Relaxed point defects in HgS2La2O2 (C2/m)

Each is one defect in a periodic cell, named by the atoms that it adds and removes. Nearby atoms may have rearranged, and its site needn't be the most stable one. Unless it was free, the lattice is the bulk crystal's, which may come from another functional.

La in place of one S atom (Hg9La19O18S17, charge +1), loosely relaxed in r2SCAN:
63
Lattice="0.364 0 12.1818 0 -12.1925 0 10.2169 -6.0963 5.4321" pbc="T T T"
O 4.885 -14.187 3.736
La 6.379 -8.11 3.68
O 5.123 -6.092 3.745
La 6.324 -4.04 3.722
O 4.857 -10.32 3.774
S 2.415 -8.249 3.817
S 2.42 -3.965 3.774
La 3.615 -12.342 3.868
Hg 0.475 -0.366 4.488
Hg 10.193 -6.109 5.509
S 7.862 -14.144 5.594
S 7.851 -10.175 5.634
S 7.885 -6.097 5.642
O 4.835 -12.225 5.736
O 5.238 -8.117 5.787
O 5.235 -4.098 5.804
La 3.961 -6.087 5.86
La 3.924 -9.927 6.028
La 3.768 -2.382 6.169
La 6.428 -12.22 7.732
O 5.301 -14.275 7.829
O 5.286 -10.144 7.817
La 6.615 -8.087 7.837
O 5.329 -6.13 7.788
La 6.597 -4.142 7.82
S 2.517 -8.077 7.948
S 2.559 -12.167 7.952
S 2.567 -4.196 8.005
Hg 10.328 -14.242 9.485
Hg 10.318 -10.103 9.527
S 8.028 -14.196 9.724
S 7.988 -10.257 9.667
La 4.085 -14.304 9.848
O 5.314 -12.208 9.818
O 5.346 -8.154 9.827
La 4.115 -6.099 9.846
S 8.086 -6.139 9.757
O 5.394 -4.086 9.843
La 4.088 -10.149 9.869
La 6.756 -4.175 11.75
O 5.454 -14.266 11.803
La 6.646 -12.179 11.786
O 5.409 -10.155 11.802
La 6.775 -8.094 11.77
S 2.637 -8.103 11.901
O 5.406 -6.115 11.867
S 2.627 -4.146 11.886
S 2.659 -12.209 12.176
Hg 10.357 -8.987 12.395
La 4.213 -14.479 13.649
Hg 10.426 -14.128 13.597
Hg 10.448 -6.166 13.595
La 4.263 -9.973 13.729
S 8.108 -14.198 13.803
O 5.501 -4.113 13.841
S 8.019 -10.223 13.86
O 5.465 -8.079 13.874
La 4.212 -6.109 13.897
S 8.133 -6.057 13.891
O 5.231 -12.243 14.006
La 7.13 -12.076 15.721
Hg 10.528 -10.209 17.515
Hg 10.544 -14.168 17.562

La in place of one S atom (Hg9La19O18S17, charge +3), loosely relaxed in r2SCAN:
63
Lattice="0.364 0 12.1818 0 -12.1925 0 10.2169 -6.0963 5.4321" pbc="T T T"
O 4.897 -14.114 3.727
La 3.557 -12.196 3.748
La 6.696 -12.202 3.673
O 4.88 -10.273 3.726
La 6.364 -8.115 3.698
O 5.133 -6.1 3.727
La 6.372 -4.092 3.698
S 2.422 -8.258 3.803
S 2.418 -3.896 3.804
Hg 0.4 -12.148 4.104
Hg 10.197 -6.104 5.533
S 7.849 -14.189 5.634
S 7.848 -10.208 5.634
S 7.883 -6.104 5.636
O 4.902 -12.195 5.652
O 5.234 -8.104 5.784
La 3.961 -6.099 5.813
O 5.238 -4.096 5.782
La 3.945 -14.46 6.036
La 3.936 -9.931 6.033
O 5.307 -14.252 7.819
S 2.546 -12.196 7.812
La 6.485 -12.195 7.774
O 5.301 -10.139 7.817
La 6.605 -8.062 7.816
O 5.267 -6.099 7.772
La 6.607 -4.138 7.815
S 2.507 -8.066 7.932
S 2.507 -4.134 7.931
Hg 0.244 -0.007 8.125
Hg 10.331 -14.261 9.476
Hg 10.328 -10.108 9.477
S 8.029 -14.187 9.732
S 8.026 -10.203 9.732
S 8.033 -6.103 9.728
O 5.315 -12.195 9.822
O 5.328 -8.14 9.814
La 4.102 -6.098 9.848
O 5.33 -4.058 9.814
La 4.088 -14.255 9.851
La 4.085 -10.138 9.854
La 6.737 -8.05 11.727
La 6.739 -4.149 11.727
O 5.441 -14.259 11.802
La 6.619 -12.193 11.79
O 5.437 -10.13 11.804
S 2.62 -8.071 11.865
O 5.39 -6.098 11.851
S 2.621 -4.126 11.867
S 2.664 -12.197 12.186
Hg 10.418 -14.178 13.603
Hg 10.417 -10.212 13.603
La 4.212 -14.483 13.667
La 4.202 -9.906 13.668
S 8.101 -14.191 13.835
S 8.099 -10.202 13.836
O 5.501 -8.084 13.846
S 8.161 -6.104 13.838
O 5.507 -4.115 13.848
La 4.209 -6.097 13.883
O 5.236 -12.193 13.987
Hg 10.53 -14.179 17.566
Hg 10.531 -10.213 17.565

La in place of one S atom (Hg9La19O18S17, charge +5), loosely relaxed in r2SCAN:
63
Lattice="0.364 0 12.1818 0 -12.1925 0 10.2169 -6.0963 5.4321" pbc="T T T"
O 4.904 -14.114 3.732
La 6.742 -12.195 3.688
O 4.873 -10.245 3.733
La 6.383 -8.102 3.715
O 5.088 -6.098 3.75
La 6.4 -4.071 3.717
La 3.57 -12.167 3.76
S 1.824 -9.655 3.758
S 2.424 -3.999 3.815
Hg 0.221 -11.615 4.772
Hg 10.203 -18.276 5.464
O 4.934 -12.176 5.636
S 7.854 -10.195 5.647
S 7.867 -14.169 5.665
S 7.907 -6.084 5.666
O 5.25 -8.056 5.8
O 5.304 -4.099 5.806
La 4.029 -6.04 5.89
La 3.98 -14.482 5.997
La 4.005 -9.899 6.031
S 1.97 -12.228 6.59
O 5.263 -14.213 7.818
La 6.49 -12.166 7.782
O 5.307 -10.116 7.839
La 6.662 -8.062 7.805
O 5.362 -6.069 7.822
La 6.632 -4.069 7.817
S 2.532 -8.072 7.907
S 2.53 -4.063 7.968
Hg 10.034 -14.614 9.41
Hg 10.329 -10.159 9.497
S 8.027 -10.157 9.749
S 7.863 -14.047 9.76
O 5.243 -12.164 9.819
O 5.422 -8.085 9.832
S 8.178 -6.002 9.776
O 5.379 -4.048 9.837
La 4.118 -14.273 9.896
La 4.146 -10.053 9.889
La 4.122 -6.072 9.868
O 5.439 -14.239 11.838
La 6.622 -12.163 11.826
O 5.481 -10.095 11.801
La 6.765 -8.05 11.787
La 6.735 -4.082 11.781
S 2.644 -8.022 11.927
O 5.452 -6.07 11.85
S 2.637 -4.114 11.885
S 2.661 -12.19 12.072
Hg 10.227 -6.203 13.29
Hg 10.443 -14.149 13.616
Hg 10.434 -10.199 13.621
La 4.215 -9.913 13.645
La 4.189 -14.469 13.693
S 8.128 -14.177 13.849
S 8.113 -10.188 13.859
O 5.466 -8.072 13.87
La 4.246 -6.045 13.86
O 5.516 -4.081 13.863
O 5.235 -12.18 14.015
S 8.053 -6.106 13.963
Hg 10.549 -14.157 17.593
Hg 10.543 -10.2 17.586

La in place of one S atom (Hg9La19O18S17, charge -1), loosely relaxed in r2SCAN:
63
Lattice="0.364 0 12.1818 0 -12.1925 0 10.2169 -6.0963 5.4321" pbc="T T T"
Hg 0.453 -0.724 3.594
La 6.727 -12.133 3.695
O 4.93 -10.166 3.719
La 6.388 -8.104 3.71
O 5.1 -6.085 3.726
La 6.323 -3.997 3.661
O 4.706 -14.12 3.77
La 3.539 -12.06 3.847
S 2.108 -9.266 3.771
S 2.449 -4.31 3.888
Hg 0.128 -4.133 4.032
S 7.794 -10.242 5.579
S 7.892 -5.995 5.593
S 7.86 -14.176 5.665
O 4.953 -12.172 5.692
O 5.289 -8.021 5.797
O 5.268 -4.065 5.805
La 4.019 -6.072 5.91
La 3.925 -14.458 6.022
La 4 -9.839 6.101
Hg 10.227 -8.999 6.578
S 2.524 -12.187 7.611
La 6.496 -12.147 7.736
O 5.29 -14.229 7.795
La 6.714 -8.026 7.818
O 5.386 -6.036 7.812
La 6.653 -4.066 7.841
O 5.374 -10.087 7.874
S 2.617 -8.008 7.931
S 2.52 -4.088 7.958
S 7.908 -14.097 9.727
S 8.21 -6.026 9.726
Hg 10.079 -14.992 9.757
O 5.309 -12.167 9.821
S 8.042 -10.185 9.781
La 4.126 -10.054 9.832
O 5.437 -8.072 9.842
O 5.397 -4.019 9.823
La 4.087 -14.252 9.878
La 4.128 -6.046 9.869
La 6.799 -7.997 11.739
O 5.369 -14.201 11.849
La 6.608 -12.214 11.844
O 5.494 -10.1 11.781
O 5.492 -6.05 11.849
La 6.763 -4.019 11.799
S 2.675 -12.095 11.863
S 2.642 -8.019 11.901
S 2.651 -4.1 11.873
Hg 10.331 -15.21 12.647
Hg 10.419 -18.114 13.365
La 4.233 -9.902 13.631
Hg 10.426 -10.235 13.664
La 4.03 -2.265 13.677
S 8.1 -10.133 13.807
O 5.5 -8.056 13.829
La 4.232 -6.029 13.819
S 8.134 -6.077 13.868
O 5.45 -4.053 13.859
S 7.998 -14.047 13.964
O 5.063 -12.145 14.028
Hg 10.539 -14.094 17.534
Hg 10.578 -18.273 17.59

La in place of one S atom (Hg9La19O18S17, charge -3), loosely relaxed in r2SCAN:
63
Lattice="0.364 0 12.1818 0 -12.1925 0 10.2169 -6.0963 5.4321" pbc="T T T"
La 0.693 -12.16 3.097
O 5.183 -14.228 3.696
La 6.495 -12.214 3.667
O 5.285 -10.155 3.719
La 6.429 -8.06 3.662
O 4.882 -6.109 3.678
La 6.406 -4.101 3.656
S 1.916 -2.43 3.73
S 2.089 -9.86 3.895
S 7.903 -14.193 5.49
S 7.683 -5.995 5.505
S 7.94 -10.34 5.596
O 5.153 -4.049 5.74
La 4.051 -14.206 5.827
O 5.292 -12.222 5.755
O 5.245 -8.153 5.768
La 4.159 -10.193 5.859
La 4.112 -6.121 5.873
Hg 9.709 -7.616 6.228
La 6.63 -4.095 7.713
O 5.388 -14.241 7.786
La 6.657 -12.227 7.812
O 5.439 -10.176 7.84
S 2.621 -8.102 7.849
La 6.684 -8.12 7.772
O 5.323 -6.112 7.794
S 2.614 -4.112 7.83
S 2.595 -12.217 7.925
Hg 9.743 -15.392 8.014
Hg 0.299 -8.165 8.121
Hg 0.291 -4.006 8.069
S 8.237 -6.114 9.524
S 8.201 -10.128 9.737
La 4.203 -14.245 9.799
S 8.107 -14.112 9.798
O 5.346 -12.184 9.811
La 4.197 -10.151 9.833
O 5.392 -8.119 9.784
La 4.16 -6.109 9.819
O 5.386 -4.081 9.774
Hg 9.975 -8.592 10.817
Hg 10.121 -16.235 11.326
La 6.777 -12.19 11.724
La 6.793 -8.118 11.745
La 6.791 -4.056 11.716
O 5.474 -14.231 11.779
O 5.503 -10.15 11.784
O 5.496 -6.099 11.766
S 2.728 -8.119 11.894
S 2.749 -4.135 11.887
Hg 0.393 -8.22 12.059
Hg 0.432 -4.241 12.19
S 2.461 -12.098 12.792
Hg 10.417 -6.711 12.818
La 4.335 -6.092 13.724
La 4.355 -14.208 13.82
S 8.198 -14.199 13.837
O 5.595 -12.201 13.844
S 8.201 -10.182 13.847
O 5.511 -8.093 13.826
S 8.158 -6.114 13.817
O 5.51 -4.094 13.805
La 4.4 -10.166 13.854

La in place of one S atom (Hg9La19O18S17, charge +2, atomic moments summing to 0.6 μB), loosely relaxed in r2SCAN:
63
Lattice="0.364 0 12.1818 0 -12.1925 0 10.2169 -6.0963 5.4321" pbc="T T T"
O 4.865 -14.138 3.729
O 4.906 -10.288 3.741
La 6.368 -8.114 3.681
O 5.125 -6.094 3.732
La 6.348 -4.067 3.708
La 3.593 -12.251 3.798
S 2.411 -8.319 3.804
S 2.422 -3.97 3.827
Hg 0.445 -0.218 4.364
S 7.848 -14.145 5.588
S 7.848 -10.187 5.627
S 7.873 -6.093 5.63
Hg 10.184 -6.103 5.567
O 4.833 -12.201 5.695
O 5.234 -8.112 5.785
La 3.966 -6.087 5.828
O 5.248 -4.09 5.787
La 3.932 -9.931 6.034
La 3.865 -2.307 6.091
O 5.316 -14.259 7.818
La 6.456 -12.203 7.752
O 5.298 -10.139 7.82
La 6.61 -8.066 7.825
O 5.294 -6.108 7.778
La 6.607 -4.136 7.814
S 2.552 -12.213 7.921
S 2.513 -8.068 7.934
S 2.549 -4.168 7.972
Hg 10.323 -14.286 9.472
Hg 10.331 -10.082 9.613
S 8.024 -14.185 9.718
S 8.008 -10.208 9.721
S 8.062 -6.116 9.736
La 4.092 -14.274 9.848
O 5.313 -12.199 9.817
O 5.332 -8.143 9.815
La 4.107 -6.1 9.85
O 5.36 -4.07 9.823
La 4.083 -10.142 9.859
La 6.757 -8.073 11.749
La 6.747 -4.166 11.733
O 5.445 -14.265 11.806
La 6.63 -12.18 11.788
O 5.41 -10.137 11.796
S 2.625 -8.087 11.877
O 5.39 -6.103 11.856
S 2.625 -4.131 11.878
S 2.652 -12.202 12.267
Hg 10.388 -9.503 12.937
Hg 10.445 -6.26 13.542
Hg 10.422 -14.155 13.586
La 4.216 -14.485 13.664
La 4.233 -9.937 13.694
S 8.104 -14.197 13.806
S 8.079 -10.207 13.833
S 8.139 -6.107 13.842
O 5.506 -4.117 13.846
O 5.47 -8.076 13.853
La 4.205 -6.103 13.888
O 5.278 -12.212 13.986
La 7.113 -12.111 15.752
Hg 10.531 -14.16 17.545
Hg 10.529 -10.203 17.539

La in place of one S atom (Hg9La19O18S17, charge +4, atomic moments summing to 0.6 μB), loosely relaxed in r2SCAN:
63
Lattice="0.364 0 12.1818 0 -12.1925 0 10.2169 -6.0963 5.4321" pbc="T T T"
La 6.687 -12.194 3.723
La 6.389 -8.112 3.72
O 5.151 -6.097 3.748
La 6.394 -4.085 3.724
O 4.851 -14.108 3.753
La 3.517 -12.181 3.786
O 4.87 -10.268 3.754
S 2.399 -8.294 3.83
S 2.404 -3.939 3.829
Hg 0.21 -12.203 3.907
Hg 10.175 -14.169 5.415
Hg 10.176 -10.218 5.413
Hg 10.198 -6.103 5.545
S 7.854 -14.186 5.669
O 4.969 -12.191 5.661
S 7.857 -10.204 5.673
S 7.884 -6.101 5.691
O 5.28 -8.074 5.807
La 3.983 -6.099 5.845
O 5.275 -4.12 5.803
La 3.972 -14.49 6.025
La 3.971 -9.895 6.029
S 2.054 -12.195 6.549
La 6.468 -12.196 7.805
La 6.617 -8.08 7.828
O 5.301 -6.094 7.823
La 6.614 -4.111 7.826
O 5.274 -14.248 7.853
O 5.276 -10.137 7.855
S 2.516 -8.102 7.975
S 2.518 -4.099 7.973
Hg 10.307 -14.233 9.518
Hg 10.314 -10.174 9.519
S 7.999 -14.184 9.772
O 5.225 -12.192 9.843
S 8.011 -10.205 9.77
S 8.045 -6.092 9.777
La 4.113 -14.305 9.912
La 4.112 -10.078 9.911
O 5.374 -8.124 9.853
La 4.104 -6.097 9.881
O 5.371 -4.063 9.854
O 5.429 -14.263 11.846
La 6.59 -12.195 11.834
O 5.431 -10.121 11.843
La 6.736 -8.077 11.807
La 6.733 -4.112 11.807
S 2.63 -8.052 11.898
O 5.425 -6.094 11.864
S 2.633 -4.141 11.903
S 2.659 -12.2 12.175
Hg 10.192 -6.102 12.984
Hg 10.421 -14.175 13.636
Hg 10.423 -10.213 13.634
La 4.177 -9.906 13.71
La 4.18 -2.286 13.717
S 8.101 -14.18 13.873
S 8.103 -10.207 13.869
O 5.492 -8.096 13.879
La 4.213 -6.099 13.914
S 8.088 -6.099 13.896
O 5.491 -4.099 13.887
O 5.208 -12.189 14.022

La in place of one S atom (Hg9La19O18S17, charge -2, atomic moments summing to 0.6 μB), loosely relaxed in r2SCAN:
63
Lattice="0.364 0 12.1818 0 -12.1925 0 10.2169 -6.0963 5.4321" pbc="T T T"
Hg 0.005 -0.009 0.032
La 6.618 -12.133 3.692
O 4.963 -10.152 3.71
S 2.058 -9.329 3.719
La 6.396 -8.112 3.707
O 5.107 -6.081 3.722
La 6.329 -3.972 3.661
O 4.774 -14.136 3.752
La 3.37 -12.064 3.791
Hg 0.357 -0.841 3.835
S 2.462 -4.331 3.874
Hg 0.143 -4.102 4.022
S 7.796 -10.241 5.584
S 7.896 -5.993 5.602
S 7.869 -14.174 5.664
O 4.938 -12.178 5.665
O 5.291 -8.014 5.781
O 5.274 -4.062 5.794
La 4.027 -6.065 5.898
La 3.927 -14.417 5.983
La 4.017 -9.881 6.031
Hg 10.24 -9.008 6.573
S 2.554 -12.177 7.707
La 6.487 -12.143 7.718
O 5.291 -14.21 7.793
La 6.688 -8.035 7.797
O 5.373 -6.033 7.804
La 6.633 -4.048 7.825
O 5.369 -10.093 7.864
S 2.612 -8.012 7.918
S 2.523 -4.068 7.936
S 7.907 -14.085 9.722
S 8.13 -5.997 9.725
Hg 10.056 -15.049 9.837
O 5.312 -12.159 9.818
S 8.052 -10.16 9.778
La 4.123 -10.057 9.822
O 5.425 -8.069 9.828
O 5.384 -4.014 9.81
La 4.093 -14.24 9.875
La 4.12 -6.04 9.861
La 6.784 -8 11.735
O 5.387 -14.198 11.834
O 5.5 -10.093 11.767
O 5.486 -6.047 11.835
La 6.762 -4.012 11.788
La 6.609 -12.204 11.85
S 2.686 -12.097 11.923
S 2.653 -8.028 11.901
S 2.665 -4.089 11.873
Hg 10.358 -15.201 12.68
Hg 10.442 -18.118 13.398
Hg 10.432 -10.216 13.649
La 4.264 -9.919 13.663
La 4.085 -2.234 13.699
S 8.108 -10.127 13.798
O 5.515 -8.037 13.829
La 4.244 -6.022 13.812
O 5.479 -4.063 13.849
S 8.149 -6.081 13.854
S 8.033 -14.048 13.953
O 5.141 -12.147 13.999
Hg 10.548 -14.093 17.539

La in place of one Hg atom (Hg8La19O18S18, charge +1), loosely relaxed in r2SCAN:
63
Lattice="0.364 0 12.1818 0 -12.1925 0 10.2169 -6.0963 5.4321" pbc="T T T"
Hg 0.002 -4.074 0.005
La 0.415 -11.156 0.823
S 2.085 -12.074 3.251
O 5.104 -14.234 3.713
La 6.378 -12.21 3.694
O 5.186 -10.15 3.743
La 6.459 -8.102 3.734
O 5.17 -6.101 3.743
La 6.383 -4.076 3.7
S 2.449 -8.136 3.808
S 2.429 -4.038 3.807
Hg 0.146 -8.138 4.068
Hg 0.124 -4.065 4.053
Hg 10.083 -13.984 5.369
S 7.813 -14.16 5.679
O 5.139 -12.193 5.734
S 7.913 -10.159 5.685
La 3.959 -14.256 5.79
La 3.978 -10.134 5.796
O 5.227 -8.126 5.767
La 3.958 -6.107 5.796
S 8.181 -6.001 5.789
O 5.199 -4.072 5.76
S 2.529 -12.201 7.717
La 6.5 -12.193 7.739
O 5.265 -14.246 7.76
O 5.27 -10.162 7.766
La 6.519 -8.128 7.756
O 5.246 -6.116 7.794
La 6.476 -4.101 7.757
S 2.55 -8.141 7.892
S 2.548 -4.085 7.866
Hg 0.244 -8.148 8.125
Hg 0.243 -4.074 8.121
Hg 0.243 -0.005 8.106
Hg 10.162 -6.142 9.557
S 8.057 -14.278 9.711
S 8.037 -10.171 9.739
La 4.086 -14.262 9.824
O 5.355 -12.219 9.79
La 4.1 -10.211 9.825
O 5.303 -8.157 9.823
O 5.312 -4.103 9.822
La 4.078 -6.127 9.851
S 7.896 -6.126 9.856
S 2.592 -12.375 11.688
O 5.405 -14.258 11.833
La 6.638 -12.227 11.796
O 5.401 -10.173 11.836
La 6.64 -8.142 11.816
La 6.618 -4.092 11.832
O 5.338 -6.135 11.869
S 2.667 -4.189 11.933
S 2.463 -8.514 12.014
S 8.157 -14.239 13.819
S 8.153 -10.175 13.808
S 8.161 -6.099 13.835
La 4.204 -14.256 13.869
O 5.448 -12.215 13.878
La 4.36 -10.139 13.935
O 5.496 -8.121 13.907
La 4.221 -6.106 13.948
O 5.44 -4.086 13.892

Hg in place of one O atom (Hg10La18O17S18, charge +2), loosely relaxed in r2SCAN:
63
Lattice="0.364 0 12.1818 0 -12.1925 0 10.2169 -6.0963 5.4321" pbc="T T T"
Hg 2.438 -12.209 3.258
O 5.146 -14.093 3.528
O 5.145 -10.298 3.525
La 6.435 -8.13 3.614
La 6.426 -4.061 3.615
S 2.491 -8.186 3.733
O 5.186 -6.097 3.66
S 2.485 -3.996 3.742
La 6.522 -12.196 3.774
Hg 0.19 -8.194 3.977
Hg 0.184 -4.002 3.978
S 7.941 -14.228 5.623
S 7.94 -10.159 5.621
S 7.997 -6.097 5.581
O 5.229 -12.195 5.703
O 5.24 -8.156 5.65
La 3.982 -6.095 5.714
O 5.227 -4.026 5.652
La 3.996 -14.233 5.798
S 1.597 -12.093 5.804
La 4.012 -10.143 5.783
O 5.305 -14.217 7.735
La 6.57 -12.195 7.69
O 5.307 -10.174 7.736
La 6.514 -8.134 7.671
O 5.25 -6.097 7.683
La 6.512 -4.062 7.669
S 2.596 -8.152 7.816
S 2.588 -4.056 7.815
Hg 0.289 -8.104 8.066
Hg 0.281 -4.11 8.069
Hg 0.32 -12.212 8.468
S 2.664 -12.223 8.451
S 7.676 -6.1 9.555
S 8.105 -14.274 9.653
S 8.099 -10.117 9.651
O 5.52 -12.196 9.789
O 5.354 -8.161 9.798
La 4.122 -6.099 9.787
O 5.355 -4.036 9.801
La 4.172 -14.212 9.859
La 4.169 -10.186 9.851
Hg 9.905 -6.009 9.953
La 6.915 -12.195 11.592
La 6.696 -8.105 11.745
La 6.695 -4.095 11.747
S 2.7 -8.101 11.846
O 5.405 -6.1 11.81
S 2.7 -4.098 11.849
O 5.523 -14.099 11.925
O 5.518 -10.29 11.921
S 2.807 -12.195 11.997
Hg 0.394 -8.129 12.115
Hg 0.393 -4.067 12.112
Hg 0.473 -12.195 12.167
S 8.202 -6.104 13.731
La 4.174 -14.442 13.76
S 8.185 -14.172 13.752
S 8.177 -10.226 13.753
La 4.174 -9.944 13.759
O 5.487 -8.097 13.803
La 4.224 -6.097 13.849
O 5.486 -4.1 13.803

Hg in place of one O atom (Hg10La18O17S18, charge +4), loosely relaxed in r2SCAN:
63
Lattice="0.364 0 12.1818 0 -12.1925 0 10.2169 -6.0963 5.4321" pbc="T T T"
La 3.458 -2.365 1.884
O 5.08 -10.734 3.115
O 5.125 -14.138 3.625
La 6.41 -8.093 3.629
O 5.17 -6.105 3.711
La 6.384 -4.06 3.691
S 2.377 -12.204 3.78
S 2.434 -8.077 3.882
S 2.437 -4.193 3.932
La 6.738 -12.325 3.975
Hg 0.138 -4.044 4.041
Hg 0.135 -8.169 4.083
Hg 10.196 -6.094 5.505
S 7.901 -10.135 5.644
O 5.189 -8.274 5.617
O 5.27 -12.165 5.733
S 7.877 -6.124 5.656
O 5.202 -4.037 5.734
S 7.919 -14.33 5.778
La 3.958 -14.218 5.8
La 3.899 -10.224 5.85
La 3.988 -6.117 5.802
La 6.53 -12.188 7.714
La 6.474 -8.133 7.729
O 5.245 -14.204 7.801
O 5.231 -10.183 7.78
O 5.264 -6.102 7.792
La 6.483 -4.07 7.771
S 2.566 -12.199 7.915
S 2.598 -8.167 7.861
S 2.595 -4.035 7.9
Hg 0.291 -8.109 8.13
Hg 0.28 -4.106 8.113
Hg 0.247 -0.013 8.145
Hg 10.281 -6.12 9.502
S 8.053 -10.035 9.583
S 8.045 -14.299 9.677
La 4.078 -14.15 9.846
O 5.477 -12.208 9.823
S 7.975 -6.091 9.785
La 4.105 -10.181 9.883
O 5.323 -8.166 9.859
La 4.107 -6.072 9.859
O 5.337 -3.926 9.962
La 7.129 -12.115 11.394
La 6.605 -8.151 11.841
S 2.621 -7.984 11.804
O 5.404 -6.09 11.875
S 2.664 -4.052 11.9
La 6.673 -4.109 11.882
O 5.378 -10.271 11.968
S 2.674 -12.162 12.066
O 5.428 -13.697 12.329
Hg 5.412 -12.117 13.719
S 8.184 -14.158 13.78
S 8.17 -10.258 13.75
La 3.71 -9.759 13.844
S 8.145 -6.107 13.805
O 5.314 -8.138 13.917
La 4.173 -6.081 13.913
O 5.356 -4.054 13.868
Hg 10.556 -14.204 17.578
Hg 10.569 -10.122 17.551

Hg in place of one O atom (Hg10La18O17S18, charge +1, atomic moments summing to 0.4 μB), loosely relaxed in r2SCAN:
63
Lattice="0.364 0 12.1818 0 -12.1925 0 10.2169 -6.0963 5.4321" pbc="T T T"
Hg 2.351 -12.225 3.211
O 5.15 -14.17 3.605
O 5.148 -10.221 3.603
La 6.437 -8.123 3.629
La 6.431 -4.07 3.633
La 6.448 -12.199 3.708
S 2.491 -8.198 3.716
O 5.176 -6.096 3.667
S 2.483 -3.98 3.725
Hg 0.189 -8.202 3.965
Hg 0.183 -3.996 3.972
S 7.942 -14.217 5.613
S 7.94 -10.168 5.605
S 8.02 -6.099 5.59
O 5.2 -12.195 5.697
O 5.235 -8.136 5.67
La 3.975 -6.095 5.717
O 5.221 -4.044 5.673
La 3.986 -14.237 5.795
La 4.004 -10.136 5.784
S 1.583 -12.066 5.851
O 5.308 -14.22 7.729
La 6.559 -12.196 7.689
O 5.312 -10.17 7.732
La 6.522 -8.131 7.665
O 5.248 -6.097 7.684
La 6.521 -4.064 7.664
S 2.588 -8.143 7.816
S 2.577 -4.057 7.813
Hg 0.279 -8.129 8.075
Hg 0.269 -4.081 8.089
Hg 0.315 -12.217 8.487
S 2.655 -12.224 8.48
S 7.688 -6.102 9.544
S 8.106 -14.266 9.661
S 8.101 -10.128 9.663
O 5.505 -12.196 9.787
La 4.17 -10.172 9.847
O 5.356 -8.139 9.773
La 4.118 -6.097 9.783
O 5.359 -4.058 9.776
La 4.174 -14.227 9.856
Hg 9.915 -5.987 9.963
La 6.838 -12.196 11.667
La 6.696 -8.101 11.735
La 6.7 -4.104 11.736
O 5.524 -10.215 11.849
O 5.401 -6.101 11.801
O 5.537 -14.176 11.851
S 2.706 -8.12 11.862
S 2.705 -4.077 11.862
S 2.834 -12.201 11.99
Hg 0.497 -12.207 12.132
Hg 0.398 -8.144 12.113
Hg 0.395 -4.043 12.098
S 8.2 -6.109 13.734
La 4.267 -14.372 13.763
S 8.18 -14.197 13.755
S 8.168 -10.211 13.763
La 4.262 -10.021 13.767
O 5.507 -8.097 13.805
La 4.239 -6.097 13.845
O 5.514 -4.103 13.806

Hg in place of one S atom (Hg10La18O18S17, charge +2), loosely relaxed in r2SCAN:
63
Lattice="0.364 0 12.1818 0 -12.1925 0 10.2169 -6.0963 5.4321" pbc="T T T"
O 4.984 -14.204 3.728
La 6.324 -12.196 3.697
O 4.968 -10.194 3.728
La 6.366 -8.131 3.697
O 5.121 -6.1 3.727
La 6.371 -4.065 3.697
Hg 2.862 -12.179 3.765
S 2.394 -8.253 3.81
S 2.397 -3.949 3.811
Hg 0.242 -12.205 4.102
Hg 10.187 -6.098 5.439
S 7.875 -14.209 5.658
O 5.041 -12.194 5.74
S 7.872 -10.179 5.657
S 7.884 -6.101 5.659
O 5.225 -8.111 5.779
La 3.971 -6.097 5.817
O 5.228 -4.088 5.78
La 3.978 -14.35 5.912
La 3.973 -10.039 5.916
S 2.508 -12.197 7.746
O 5.289 -14.246 7.806
La 6.496 -12.197 7.753
O 5.289 -10.145 7.807
La 6.56 -8.121 7.763
O 5.311 -6.098 7.792
La 6.561 -4.075 7.764
S 2.529 -8.098 7.905
S 2.527 -4.097 7.902
Hg 10.311 -14.225 9.489
Hg 10.312 -10.164 9.491
S 8.012 -14.202 9.742
S 8.013 -10.187 9.741
S 8.155 -6.098 9.743
O 5.302 -12.195 9.819
O 5.371 -8.123 9.82
O 5.369 -4.071 9.82
La 4.093 -14.255 9.85
La 4.092 -10.136 9.851
La 4.106 -6.097 9.852
O 5.412 -14.245 11.825
La 6.616 -12.195 11.815
O 5.412 -10.142 11.824
La 6.692 -8.118 11.8
O 5.431 -6.099 11.841
La 6.688 -4.078 11.802
S 2.647 -8.096 11.896
S 2.646 -4.098 11.898
S 2.647 -12.195 12.049
Hg 10.433 -14.188 13.586
Hg 10.431 -10.2 13.588
Hg 10.438 -6.099 13.554
La 4.213 -14.363 13.785
S 8.118 -14.206 13.82
S 8.115 -10.181 13.823
La 4.208 -10.026 13.78
S 8.141 -6.099 13.833
O 5.273 -12.194 13.916
O 5.473 -8.106 13.858
La 4.211 -6.096 13.888
O 5.475 -4.091 13.86
Hg 10.551 -14.188 17.58
Hg 10.548 -10.199 17.578
